Relaxed point defects in Zr4SnGe3Ni4 (P-43m)

Each is one defect in a periodic cell, named by the atoms that it adds and removes. Nearby atoms may have rearranged, and its site needn't be the most stable one. Unless it was free, the lattice is the bulk crystal's, which may come from another functional.

One interstitial Ni atom (Ge27Ni37Sn9Zr36, charge +3, atomic moments summing to 1.3 μB), relaxed in r2SCAN+rVV10:
109
Lattice="0 -5.9076 -11.8151 -11.8151 0 5.9076 -5.9076 11.8151 0" pbc="T T T"
Ni -4.454 1.449 -10.36
Ni -7.346 4.458 -10.365
Sn -2.958 -2.961 -8.861
Zr -5.914 -2.948 -8.867
Ge -5.91 -0.008 -8.861
Zr -2.957 -0.003 -8.859
Sn -8.847 2.939 -8.875
Zr -5.909 2.942 -8.858
Zr -8.855 5.906 -8.873
Ge -5.923 5.898 -8.854
Ni -4.456 -1.45 -7.357
Ni -10.39 -1.43 -7.38
Ni -7.359 1.439 -7.356
Ni -10.33 4.421 -7.394
Ni -7.36 7.356 -7.355
Ni -7.361 -4.457 -7.296
Ni -4.479 4.434 -7.334
Zr -11.728 5.822 -5.996
Ge -11.837 -2.951 -5.912
Zr -8.939 -2.876 -5.945
Ge -5.888 -2.943 -5.929
Zr -2.948 -2.948 -5.905
Zr -11.829 0.003 -5.904
Ge -8.869 0.016 -5.916
Zr -5.907 0.009 -5.906
Ge -2.954 -0.004 -5.905
Ge -11.811 2.932 -5.912
Zr -8.852 2.948 -5.909
Ge -5.912 2.945 -5.898
Zr -2.959 2.946 -5.9
Zr -14.776 2.95 -5.901
Ge -14.786 5.883 -5.927
Ge -8.839 5.902 -5.913
Zr -5.909 5.914 -5.895
Ge -5.906 8.858 -5.903
Ni -10.338 -4.456 -4.455
Ni -13.268 -1.455 -4.453
Ni -7.363 -1.477 -4.455
Ni -1.451 -1.453 -4.456
Ni -4.461 1.448 -4.45
Ni -10.369 1.451 -4.457
Ni -13.267 4.518 -4.455
Ni -7.363 4.464 -4.456
Ni -13.233 7.334 -4.492
Ni -10.426 7.36 -4.458
Ge -11.819 -0.002 -2.954
Zr -2.946 0.009 -2.951
Sn -14.766 2.947 -2.954
Zr -11.82 2.95 -2.95
Sn -8.862 2.958 -2.959
Zr -5.912 2.966 -2.95
Sn -2.958 2.958 -2.95
Zr -8.859 5.915 -2.951
Ge -5.905 5.91 -2.951
Sn -8.857 8.861 -2.957
Zr -5.905 8.864 -2.951
Zr -11.825 -2.948 -2.945
Sn -8.882 -2.934 -2.932
Zr -5.869 -2.875 -2.881
Zr -8.872 0.011 -2.948
Ge -5.902 0.021 -2.95
Zr -14.844 5.87 -2.876
Ge -11.796 5.885 -2.938
Ni -13.268 1.451 -1.452
Ni -7.364 1.452 -1.455
Ni -13.266 7.36 -1.478
Ni -7.359 7.36 -1.454
Ni -10.374 -1.443 -1.44
Ni -4.436 -1.427 -1.43
Ni -1.449 1.457 -1.449
Ni -10.364 4.454 -1.449
Ni -4.462 4.461 -1.446
Zr -11.82 0.006 0.004
Ge -8.861 0.001 0
Zr -5.912 0.014 0.001
Ge -2.948 0.007 0.004
Zr -0.008 0.004 -0.004
Ge -11.818 2.952 -0.002
Zr -8.866 2.956 -0.003
Ge -5.911 2.955 -0.002
Zr -2.966 2.958 0.003
Ge -14.772 5.902 0.021
Zr -11.816 5.908 0.005
Ge -8.861 5.907 -0.005
Zr -5.911 5.912 0.002
Ge -2.957 5.905 0.004
Zr -14.774 8.87 0.01
Ge -11.809 8.867 0.017
Zr -8.851 8.866 0
Ge -5.903 8.859 0.002
Ni -13.273 4.46 1.446
Ni -7.362 4.452 1.45
Ni -10.366 7.358 1.44
Ni -10.363 1.451 1.452
Ni -4.465 1.452 1.456
Ni -16.267 7.361 1.454
Ni -13.265 10.368 1.452
Ge -5.905 -0.006 2.932
Sn -8.862 2.95 2.949
Zr -11.823 2.959 2.945
Ge -11.825 5.912 2.947
Zr -8.866 5.91 2.942
Zr -11.814 8.851 2.947
Ge -11.813 0 2.954
Zr -8.866 0.005 2.95
Zr -14.774 5.912 2.963
Sn -14.763 8.862 2.958
Ni -13.27 7.363 4.465
Ni -16.274 10.363 4.456

One interstitial Zr atom (Ge27Ni36Sn9Zr37, charge +4), loosely relaxed in r2SCAN+rVV10:
109
Lattice="0 -5.9076 -11.8151 -11.8151 0 5.9076 -5.9076 11.8151 0" pbc="T T T"
Ni -4.459 1.438 -10.356
Ni -7.345 4.458 -10.364
Zr -5.926 -2.954 -8.899
Sn -2.97 -2.962 -8.855
Ge -5.914 -0.007 -8.861
Zr -2.963 -0.016 -8.853
Sn -8.842 2.938 -8.882
Zr -5.91 2.932 -8.858
Zr -8.856 5.901 -8.879
Ge -5.948 5.901 -8.854
Ni -4.458 -1.452 -7.356
Ni -10.407 -1.419 -7.396
Ni -7.364 1.439 -7.359
Ni -10.318 4.408 -7.406
Ni -7.358 7.352 -7.354
Ni -7.364 -4.456 -7.321
Ni -4.487 4.418 -7.321
Zr -11.667 5.753 -6.056
Ge -5.839 -2.859 -5.979
Zr -9.018 -2.808 -5.986
Ge -14.85 5.832 -5.978
Ge -11.873 -2.952 -5.91
Zr -2.917 -2.955 -5.896
Zr -11.838 -0.004 -5.902
Ge -8.87 0.042 -5.914
Zr -5.913 0.036 -5.901
Ge -2.955 -0.003 -5.901
Zr -14.772 2.914 -5.893
Ge -11.818 2.905 -5.905
Zr -8.845 2.948 -5.914
Zr -2.956 2.935 -5.893
Ge -5.916 2.954 -5.892
Ge -8.811 5.912 -5.908
Zr -5.902 5.913 -5.888
Ni -10.328 -4.454 -4.451
Ni -13.277 -1.46 -4.451
Ni -7.365 -1.484 -4.455
Ni -1.44 -1.448 -4.455
Ni -10.37 1.448 -4.463
Ni -13.268 4.488 -4.452
Ni -7.359 4.467 -4.457
Zr -13.223 7.324 -4.502
Ni -10.403 7.362 -4.456
Ni -4.46 1.451 -4.445
Zr -11.855 -2.958 -2.951
Ge -11.822 -0.014 -2.953
Zr -8.867 0.041 -2.956
Zr -2.936 0.017 -2.952
Ge -5.906 0.055 -2.954
Zr -11.825 2.913 -2.954
Sn -8.866 2.972 -2.965
Zr -5.912 2.974 -2.95
Zr -8.825 5.925 -2.957
Sn -8.832 8.872 -2.954
Sn -8.924 -2.887 -2.89
Sn -14.767 2.922 -2.949
Sn -2.961 2.965 -2.947
Ge -11.744 5.834 -2.873
Ge -5.894 5.919 -2.947
Zr -5.89 8.87 -2.948
Zr -5.83 -2.803 -2.805
Zr -14.909 5.826 -2.809
Ni -7.365 1.461 -1.46
Ni -10.369 4.46 -1.454
Ni -13.268 7.365 -1.487
Ni -7.349 7.367 -1.452
Ni -10.379 -1.438 -1.437
Ni -4.42 -1.41 -1.417
Ni -13.27 1.438 -1.448
Ni -1.451 1.46 -1.447
Ni -4.464 4.463 -1.444
Zr -11.818 0.005 0.003
Ge -8.862 0.009 -0.014
Zr -5.915 0.022 -0.005
Ge -2.953 0.018 0.009
Zr -0.029 0.013 0.008
Ge -11.822 2.96 -0.007
Zr -8.87 2.961 -0.018
Ge -5.916 2.965 -0.013
Zr -2.977 2.958 0.004
Zr -11.825 5.917 0.027
Ge -8.863 5.916 -0.012
Zr -5.913 5.913 0.002
Ge -2.963 5.896 0.008
Ge -17.709 8.864 0.006
Zr -14.768 8.865 0.039
Ge -11.808 8.872 0.044
Zr -8.841 8.865 0.001
Ge -5.898 8.866 0.006
Ge -14.767 5.908 0.052
Ni -10.367 1.455 1.441
Ni -13.274 4.461 1.448
Ni -7.366 4.457 1.44
Ni -10.365 7.36 1.439
Ni -4.468 1.451 1.453
Ni -16.264 7.363 1.46
Ni -13.26 10.369 1.45
Zr -8.861 0.011 2.914
Ge -5.909 0.004 2.906
Zr -11.832 2.956 2.934
Sn -8.869 2.957 2.924
Zr -8.868 5.91 2.932
Zr -11.81 8.844 2.949
Ge -11.809 0.009 2.957
Zr -14.774 5.911 2.973
Ge -11.831 5.919 2.953
Sn -14.758 8.87 2.968
Ni -13.269 7.358 4.466
Ni -16.271 10.369 4.46

One interstitial Ge atom (Ge28Ni36Sn9Zr36, charge +4), relaxed in r2SCAN+rVV10:
109
Lattice="0 -5.9076 -11.8151 -11.8151 0 5.9076 -5.9076 11.8151 0" pbc="T T T"
Ni -4.452 1.45 -10.362
Ni -7.345 4.456 -10.367
Zr -5.919 -2.951 -8.882
Sn -2.967 -2.961 -8.862
Ge -5.91 -0.004 -8.865
Zr -2.955 -0.001 -8.863
Sn -8.842 2.937 -8.881
Zr -5.911 2.934 -8.861
Zr -8.85 5.904 -8.884
Ge -5.934 5.892 -8.846
Ni -10.394 -1.431 -7.38
Ni -4.443 -1.432 -7.373
Ni -7.359 1.436 -7.355
Ni -10.317 4.409 -7.408
Ni -7.361 7.354 -7.355
Ni -7.358 -4.462 -7.285
Ni -4.479 4.431 -7.332
Ge -5.843 -2.872 -5.976
Ge -14.856 5.846 -5.97
Zr -11.686 5.782 -6.04
Zr -2.937 -2.95 -5.905
Ge -11.855 -2.942 -5.918
Zr -8.968 -2.859 -5.946
Zr -11.836 -0.002 -5.9
Ge -8.878 0.026 -5.924
Zr -5.907 0.027 -5.906
Ge -2.953 0.002 -5.907
Zr -14.774 2.932 -5.898
Ge -11.801 2.921 -5.92
Zr -8.843 2.939 -5.911
Zr -2.957 2.938 -5.896
Ge -5.913 2.958 -5.898
Ge -8.824 5.899 -5.922
Zr -5.907 5.915 -5.89
Ni -10.359 -4.459 -4.454
Ni -13.272 -1.459 -4.452
Ni -7.359 -1.471 -4.461
Ni -1.452 -1.453 -4.458
Ni -10.37 1.45 -4.457
Ni -4.464 1.449 -4.45
Ni -13.261 4.539 -4.459
Ni -7.364 4.468 -4.457
Ge -13.204 7.299 -4.514
Ni -10.439 7.357 -4.462
Ge -11.82 -0.004 -2.957
Zr -8.872 0.019 -2.951
Zr -2.944 0.012 -2.955
Zr -11.821 2.932 -2.951
Sn -8.862 2.965 -2.963
Zr -5.913 2.967 -2.951
Zr -8.843 5.916 -2.953
Sn -8.858 8.869 -2.955
Zr -5.91 8.858 -2.954
Zr -11.838 -2.952 -2.948
Sn -8.913 -2.901 -2.903
Zr -5.868 -2.851 -2.853
Ge -5.896 0.036 -2.944
Sn -14.769 2.952 -2.949
Sn -2.961 2.962 -2.948
Ge -11.749 5.849 -2.868
Zr -14.871 5.871 -2.85
Ge -5.899 5.913 -2.95
Ni -13.266 1.451 -1.455
Ni -7.368 1.453 -1.461
Ni -13.266 7.359 -1.46
Ni -7.359 7.359 -1.457
Ni -10.388 -1.431 -1.43
Ni -4.435 -1.425 -1.429
Ni -1.452 1.457 -1.448
Ni -10.35 4.438 -1.434
Ni -4.463 4.461 -1.447
Zr -11.822 0.005 0.004
Ge -8.859 0.004 -0.005
Zr -5.917 0.019 -0.002
Ge -2.955 0.008 0.001
Zr -0.03 0.002 -0.007
Ge -11.819 2.954 -0.002
Zr -8.864 2.952 0.001
Ge -5.913 2.961 -0.009
Zr -2.972 2.956 0.003
Ge -14.78 5.897 0.036
Zr -11.815 5.904 0.028
Ge -8.859 5.911 -0.008
Zr -5.911 5.91 0.002
Ge -2.96 5.902 0.003
Ge -17.718 8.86 0.003
Zr -14.772 8.866 0.021
Ge -11.8 8.877 0.029
Zr -8.846 8.862 0.001
Ge -5.902 8.86 0.001
Ni -13.274 4.459 1.449
Ni -7.363 4.451 1.449
Ni -10.366 7.356 1.438
Ni -10.361 1.447 1.45
Ni -4.471 1.45 1.454
Ni -16.264 7.362 1.456
Ni -13.266 10.368 1.453
Zr -8.865 0.003 2.935
Ge -5.896 -0.011 2.915
Zr -11.828 2.953 2.94
Zr -8.864 5.909 2.936
Zr -11.813 8.839 2.942
Ge -11.814 0.004 2.951
Sn -8.868 2.956 2.951
Zr -14.773 5.911 2.968
Ge -11.823 5.91 2.955
Sn -14.761 8.862 2.965
Ni -16.292 10.347 4.44
Ni -13.269 7.362 4.47

Ge in place of one Ni atom (Ge28Ni35Sn9Zr36, charge +3, atomic moments summing to 0.8 μB), relaxed in r2SCAN+rVV10:
108
Lattice="0 -5.9076 -11.8151 -11.8151 0 5.9076 -5.9076 11.8151 0" pbc="T T T"
Ni -4.451 1.426 -10.357
Ni -7.363 4.445 -10.335
Zr -5.918 -2.958 -8.853
Sn -2.96 -2.962 -8.864
Ge -5.907 -0.023 -8.855
Zr -2.952 -0.015 -8.854
Zr -5.906 2.905 -8.856
Zr -8.903 5.906 -8.861
Sn -8.862 2.945 -8.848
Ge -6.008 5.799 -8.77
Ni -4.453 -1.461 -7.355
Ni -7.359 1.44 -7.35
Ni -10.366 4.459 -7.351
Ni -4.46 4.472 -7.373
Ni -7.333 7.349 -7.375
Ni -7.379 -4.463 -7.333
Ni -10.369 -1.466 -7.338
Ge -11.921 -2.861 -6.017
Ge -14.679 5.801 -6.012
Zr -2.94 -2.953 -5.909
Zr -8.787 -2.869 -5.93
Ge -5.878 -2.949 -5.906
Zr -11.806 0.035 -5.898
Ge -8.855 0.03 -5.907
Zr -5.895 0.006 -5.905
Ge -2.945 0.001 -5.912
Zr -14.77 2.908 -5.901
Ge -11.812 2.968 -5.911
Zr -8.859 2.962 -5.9
Ge -5.906 2.958 -5.906
Zr -2.955 2.953 -5.913
Zr -11.778 5.922 -5.896
Ge -8.84 5.907 -5.907
Zr -5.891 5.916 -5.87
Ge -10.439 -4.555 -4.536
Ni -13.246 -1.47 -4.46
Ni -1.438 -1.452 -4.465
Ni -7.343 -1.439 -4.455
Ni -10.363 1.462 -4.451
Ni -4.45 1.453 -4.462
Ni -13.281 4.476 -4.463
Ni -7.35 4.463 -4.457
Ni -10.346 7.365 -4.456
Ge -11.81 0.029 -2.957
Zr -8.855 0.035 -2.954
Zr -2.954 0.003 -2.959
Sn -14.769 2.942 -2.957
Zr -11.818 2.969 -2.954
Sn -8.857 2.972 -2.953
Zr -5.908 2.955 -2.954
Sn -2.958 2.967 -2.963
Zr -11.84 -2.877 -2.878
Sn -8.789 -2.887 -2.89
Ge -5.894 0.013 -2.948
Zr -14.681 5.873 -2.866
Ge -11.78 5.917 -2.95
Zr -8.846 5.915 -2.949
Ge -5.901 5.907 -2.937
Zr -11.778 8.869 -2.949
Sn -8.841 8.87 -2.949
Zr -5.9 8.858 -2.944
Ni -13.265 1.451 -1.461
Ni -7.36 1.459 -1.452
Ni -1.459 1.478 -1.461
Ni -10.365 4.467 -1.455
Ni -10.36 -1.441 -1.448
Ni -4.451 -1.446 -1.446
Ni -4.462 4.453 -1.448
Ni -13.249 7.369 -1.438
Ni -7.35 7.355 -1.441
Zr -6.068 11.662 -0.152
Zr -11.818 0.007 -0.012
Ge -8.855 0.009 -0.013
Zr -5.922 0.002 -0.002
Ge -3.001 -0.001 0.002
Zr -3 2.947 0.002
Ge -11.816 2.964 -0.02
Zr -8.866 2.962 -0.005
Ge -5.926 2.954 0.002
Ge -14.76 5.913 0.027
Zr -11.805 5.914 0.006
Ge -8.856 5.908 0.003
Zr -5.912 5.89 0.007
Ge -2.951 5.887 0
Ge -5.903 8.811 0.005
Ge -17.712 8.867 0.024
Zr -14.762 8.866 0.028
Ge -11.804 8.874 0.007
Zr -8.865 8.854 0.007
Ni -10.369 1.453 1.436
Ni -13.268 4.463 1.441
Ni -4.476 1.448 1.459
Ni -7.363 4.449 1.459
Ni -16.265 7.362 1.461
Ni -10.359 7.353 1.459
Ni -13.264 10.366 1.454
Ge -11.815 -0.001 2.904
Zr -8.87 0.003 2.914
Zr -11.817 2.956 2.91
Sn -8.867 2.95 2.947
Zr -14.77 5.908 2.963
Ge -11.817 5.907 2.954
Zr -8.864 5.902 2.957
Sn -14.751 8.861 2.962
Zr -11.81 8.857 2.955
Ge -11.831 11.809 2.96
Ni -13.259 7.352 4.464
Ni -16.249 10.356 4.458

Sn in place of one Ni atom (Ge27Ni35Sn10Zr36, charge +4), relaxed in r2SCAN+rVV10:
108
Lattice="0 -5.9076 -11.8151 -11.8151 0 5.9076 -5.9076 11.8151 0" pbc="T T T"
Ni -4.446 1.431 -10.349
Ni -7.358 4.449 -10.333
Ge -5.911 -5.905 -8.852
Sn -2.977 -2.957 -8.856
Zr -5.915 -2.943 -8.851
Zr -8.85 0.006 -8.854
Ge -5.899 -0.014 -8.846
Zr -2.948 -0.01 -8.842
Zr -5.898 2.906 -8.842
Sn -8.855 2.953 -8.839
Zr -8.902 5.912 -8.849
Ge -6.031 5.776 -8.724
Ni -7.34 7.358 -7.351
Ni -7.357 -4.454 -7.342
Ni -10.362 -1.447 -7.346
Ni -4.447 -1.449 -7.342
Ni -7.351 1.451 -7.341
Ni -10.356 4.467 -7.343
Ni -4.451 4.465 -7.35
Ge -11.944 -2.817 -6.04
Zr -8.703 -2.79 -5.994
Ge -14.627 5.78 -6.034
Ge -5.845 -2.941 -5.896
Zr -2.928 -2.938 -5.897
Ge -14.761 -0.009 -5.899
Zr -11.801 0.049 -5.895
Zr -5.887 0.019 -5.896
Ge -2.938 0.011 -5.9
Ge -8.848 0.062 -5.899
Zr -14.758 2.91 -5.891
Ge -11.799 2.977 -5.903
Zr -8.849 2.977 -5.893
Ge -5.899 2.963 -5.89
Zr -11.761 5.928 -5.891
Ge -8.833 5.917 -5.892
Zr -5.887 5.92 -5.854
Sn -10.393 -4.488 -4.485
Ni -13.253 -1.451 -4.454
Ni -4.443 1.462 -4.452
Ni -13.258 4.472 -4.454
Ni -7.331 -1.428 -4.431
Ni -1.429 -1.439 -4.45
Ni -10.355 1.476 -4.445
Ni -7.341 4.472 -4.444
Ni -10.331 7.376 -4.443
Zr -2.951 0.012 -2.956
Ge -11.803 0.06 -2.952
Sn -2.951 2.975 -2.955
Sn -8.767 -2.865 -2.87
Ge -5.886 0.025 -2.936
Zr -8.849 0.057 -2.947
Sn -14.762 2.93 -2.949
Zr -11.806 2.979 -2.942
Sn -8.848 2.986 -2.948
Zr -5.899 2.965 -2.944
Ge -11.748 5.928 -2.943
Zr -8.83 5.925 -2.937
Ge -5.89 5.915 -2.927
Zr -11.756 8.879 -2.941
Sn -8.824 8.882 -2.937
Zr -5.892 8.863 -2.931
Zr -11.903 -2.795 -2.794
Zr -14.604 5.818 -2.787
Ni -1.454 1.478 -1.456
Ni -10.335 -1.429 -1.434
Ni -4.439 -1.437 -1.438
Ni -13.256 1.458 -1.449
Ni -7.352 1.469 -1.446
Ni -10.354 4.477 -1.446
Ni -4.454 4.461 -1.44
Ni -13.237 7.389 -1.428
Ni -7.341 7.365 -1.43
Zr -6.088 11.638 -0.174
Zr -11.811 0.018 -0.005
Ge -8.844 0.021 -0.004
Zr -5.915 0.012 0.006
Ge -3.004 0.01 0.013
Zr -14.758 2.958 0.007
Ge -11.807 2.973 -0.015
Zr -8.857 2.973 -0.005
Ge -5.92 2.96 0.008
Zr -3 2.958 0.009
Zr -11.793 5.922 0.016
Ge -8.848 5.917 0.012
Zr -5.904 5.895 0.014
Ge -5.893 8.807 0.019
Zr -14.754 8.873 0.048
Ge -11.792 8.884 0.02
Zr -8.859 8.858 0.013
Ge -14.753 5.921 0.059
Ge -17.7 8.873 0.059
Ni -10.362 1.459 1.438
Ni -13.257 4.471 1.449
Ni -4.471 1.454 1.463
Ni -7.355 4.46 1.461
Ni -16.255 7.37 1.476
Ni -10.35 7.363 1.465
Ni -13.254 10.373 1.462
Ge -11.803 0.011 2.903
Zr -8.857 0.012 2.914
Zr -11.81 2.968 2.909
Sn -8.863 2.957 2.929
Zr -14.758 5.915 2.979
Ge -11.806 5.923 2.959
Sn -14.74 8.867 2.973
Zr -11.799 8.867 2.964
Ni -13.25 7.363 4.47
Ni -16.24 10.362 4.464

One interstitial Sn atom (Ge27Ni36Sn10Zr36, charge +4), loosely relaxed in r2SCAN+rVV10:
109
Lattice="0 -5.9076 -11.8151 -11.8151 0 5.9076 -5.9076 11.8151 0" pbc="T T T"
Ni -7.367 4.444 -10.355
Ni -4.473 1.424 -10.345
Sn -2.954 -2.956 -8.86
Zr -5.902 -2.921 -8.872
Zr -8.842 -0.015 -8.864
Ge -5.907 0.004 -8.86
Sn -8.856 2.944 -8.866
Zr -8.837 5.903 -8.862
Ge -5.902 5.907 -8.856
Zr -2.954 -0.011 -8.847
Zr -5.907 2.953 -8.845
Ni -7.307 -4.508 -7.398
Ni -10.364 -1.457 -7.367
Ni -4.462 -1.451 -7.356
Ni -7.362 1.455 -7.36
Ge -13.132 4.487 -7.38
Ni -10.443 4.452 -7.368
Ni -4.449 4.45 -7.354
Ni -7.362 7.352 -7.354
Ge -11.822 -2.962 -5.911
Zr -8.865 -2.883 -5.914
Ge -5.889 -2.92 -5.906
Zr -2.938 -2.93 -5.909
Zr -11.811 -0.036 -5.905
Ge -8.855 0.019 -5.919
Zr -5.906 0.012 -5.913
Ge -2.957 0.007 -5.91
Zr -14.846 2.837 -5.882
Zr -2.954 2.947 -5.909
Zr -8.843 2.954 -5.915
Ge -5.898 2.954 -5.908
Ge -8.818 5.92 -5.901
Zr -5.902 5.9 -5.913
Ge -11.745 2.866 -5.83
Sn -14.844 5.96 -5.849
Zr -11.668 6.024 -5.78
Ni -13.27 -1.452 -4.46
Ni -7.355 -1.446 -4.468
Ni -1.448 -1.445 -4.464
Ni -4.459 1.45 -4.463
Ni -13.213 4.427 -4.474
Ni -7.356 4.455 -4.469
Ni -10.434 -4.407 -4.405
Ni -10.339 1.421 -4.448
Ni -10.316 7.405 -4.412
Sn -8.859 -2.952 -2.966
Ge -11.814 -0.002 -2.959
Zr -8.859 -0.004 -2.961
Ge -5.907 0.008 -2.97
Zr -2.967 -0.002 -2.961
Sn -2.959 2.941 -2.959
Sn -14.765 2.95 -2.958
Sn -8.855 2.959 -2.961
Zr -5.908 2.952 -2.959
Ge -5.9 5.898 -2.956
Zr -5.933 8.844 -2.973
Zr -11.827 -2.939 -2.937
Zr -5.906 -2.929 -2.946
Zr -11.803 2.939 -2.921
Zr -14.765 5.906 -2.873
Ge -11.793 5.916 -2.915
Zr -8.838 5.907 -2.939
Sn -8.851 8.878 -2.939
Ni -10.357 -1.451 -1.452
Ni -13.27 1.45 -1.458
Ni -7.361 1.446 -1.459
Ni -1.462 1.442 -1.46
Ni -10.361 4.456 -1.457
Ni -4.453 4.451 -1.454
Ni -4.464 -1.45 -1.446
Ni -13.259 7.363 -1.444
Ni -7.347 7.351 -1.448
Ge -11.809 -2.952 -0.006
Zr -11.83 -0.001 -0.017
Ge -8.87 0.012 -0.041
Zr -5.911 0.007 -0.036
Ge -2.978 -0.006 -0.006
Zr -0.087 -0.003 0.002
Zr -2.952 2.947 -0.009
Ge -11.818 2.954 -0.001
Zr -8.86 2.961 -0.014
Ge -5.905 2.95 -0.012
Ge -14.758 5.901 0.022
Zr -11.815 5.887 -0.007
Ge -8.846 5.895 -0.009
Zr -5.915 5.888 -0.003
Ge -2.963 5.87 0.009
Ge -11.793 8.846 -0.037
Ge -5.928 8.838 0.009
Zr -14.772 8.857 -0.016
Zr -8.849 8.855 -0.008
Ni -10.389 1.467 1.422
Ni -4.436 1.464 1.423
Ni -16.286 7.327 1.423
Ni -10.329 7.318 1.419
Ni -7.357 4.443 1.451
Ni -13.266 4.451 1.455
Ni -13.254 10.356 1.468
Zr -8.965 0.022 2.828
Ge -5.822 0.082 2.848
Zr -11.763 8.726 2.833
Ge -11.855 0.001 2.935
Sn -8.862 2.942 2.944
Ge -11.794 5.86 2.935
Sn -14.825 8.8 2.9
Zr -11.825 2.947 2.953
Zr -14.772 5.883 2.953
Ni -16.316 10.326 4.423
Ni -13.252 7.36 4.451

Ni in place of one Sn atom (Ge27Ni37Sn8Zr36, charge -4), relaxed in r2SCAN+rVV10:
108
Lattice="0 -5.9076 -11.8151 -11.8151 0 5.9076 -5.9076 11.8151 0" pbc="T T T"
Ni -4.45 1.464 -10.378
Ni -7.375 4.446 -10.375
Ge -5.903 -5.905 -8.862
Sn -2.878 -2.94 -8.864
Ge -5.89 0.011 -8.872
Zr -2.937 0.03 -8.872
Sn -8.862 2.96 -8.86
Zr -5.898 2.973 -8.867
Zr -8.857 5.917 -8.858
Ge -5.905 5.917 -8.879
Zr -5.881 -2.957 -8.849
Zr -8.855 -0.005 -8.843
Ni -4.431 -1.44 -7.377
Ni -7.348 1.471 -7.369
Ni -10.367 4.462 -7.355
Ni -4.457 4.484 -7.365
Ni -7.344 7.357 -7.358
Ni -7.346 -4.458 -7.341
Ni -10.358 -1.447 -7.33
Ge -11.811 -2.96 -5.901
Zr -2.959 -2.959 -5.91
Ge -5.898 -2.94 -5.907
Zr -11.8 -0.007 -5.892
Ge -8.843 0.002 -5.903
Zr -5.885 0.025 -5.93
Ge -2.951 0.015 -5.914
Zr -14.765 2.969 -5.933
Ge -11.812 2.959 -5.908
Zr -8.865 2.953 -5.901
Ge -5.902 2.975 -5.914
Ge -14.779 5.911 -5.917
Zr -11.827 5.924 -5.895
Ge -8.859 5.909 -5.908
Zr -5.897 5.927 -5.925
Zr -8.855 -2.955 -5.707
Ni -10.417 -4.508 -4.51
Ni -13.246 -1.441 -4.46
Ni -7.3 -1.397 -4.511
Ni -10.361 1.436 -4.458
Ni -4.451 1.471 -4.462
Ni -13.262 4.476 -4.469
Ni -7.358 4.453 -4.458
Ni -10.379 7.348 -4.459
Ni -1.479 -1.45 -4.447
Zr -11.619 -2.951 -2.951
Ni -8.86 -2.953 -2.955
Zr -6.104 -2.958 -2.955
Zr -8.86 -0.199 -2.953
Ge -5.912 -0.002 -2.966
Zr -2.978 -0.003 -2.951
Sn -14.766 3.035 -2.97
Zr -11.811 2.959 -2.959
Sn -2.952 2.959 -2.954
Zr -8.872 5.886 -2.957
Ge -5.91 5.906 -2.964
Zr -14.767 6.113 -2.959
Sn -8.935 8.852 -2.955
Zr -5.935 8.854 -2.969
Ge -11.807 0.009 -2.942
Sn -8.856 2.883 -2.944
Zr -5.912 2.95 -2.949
Ge -11.81 5.905 -2.942
Ni -1.469 1.446 -1.457
Ni -13.276 1.48 -1.452
Ni -7.369 7.347 -1.455
Ni -4.483 -1.453 -1.449
Ni -10.418 -1.394 -1.398
Ni -7.353 1.431 -1.443
Ni -10.342 4.432 -1.441
Ni -4.458 4.462 -1.448
Ni -13.213 7.306 -1.398
Zr -14.775 8.864 -0.199
Ge -11.82 -2.937 -0.004
Zr -11.838 0.026 0.022
Ge -8.873 0 0.004
Zr -5.922 -0.013 -0.007
Ge -2.968 -0.003 -0.003
Zr -8.85 2.939 0.028
Ge -5.899 2.949 0.004
Zr -14.773 2.979 -0.008
Ge -11.807 2.958 0.012
Zr -2.947 2.959 0.006
Ge -14.754 5.919 -0.002
Zr -11.793 5.888 0.02
Ge -8.849 5.896 0.007
Zr -5.905 5.91 -0.001
Ge -11.818 8.851 0.002
Zr -8.881 8.857 -0.008
Ge -5.912 8.856 -0.016
Zr -5.927 11.796 -0.023
Ni -16.281 7.357 1.432
Ni -13.265 10.365 1.435
Ni -10.362 1.463 1.478
Ni -4.449 1.451 1.452
Ni -13.258 4.451 1.469
Ni -7.343 4.454 1.463
Ni -10.352 7.35 1.468
Zr -14.773 5.917 2.947
Sn -14.778 8.863 2.88
Ge -11.825 -0.002 2.951
Zr -8.854 0.002 2.957
Zr -11.807 2.957 2.979
Sn -8.844 2.957 3.029
Ge -11.807 5.907 2.97
Zr -11.821 8.867 2.951
Ni -16.281 10.347 4.43
Ni -13.264 7.361 4.451
Ge -14.757 5.917 5.901
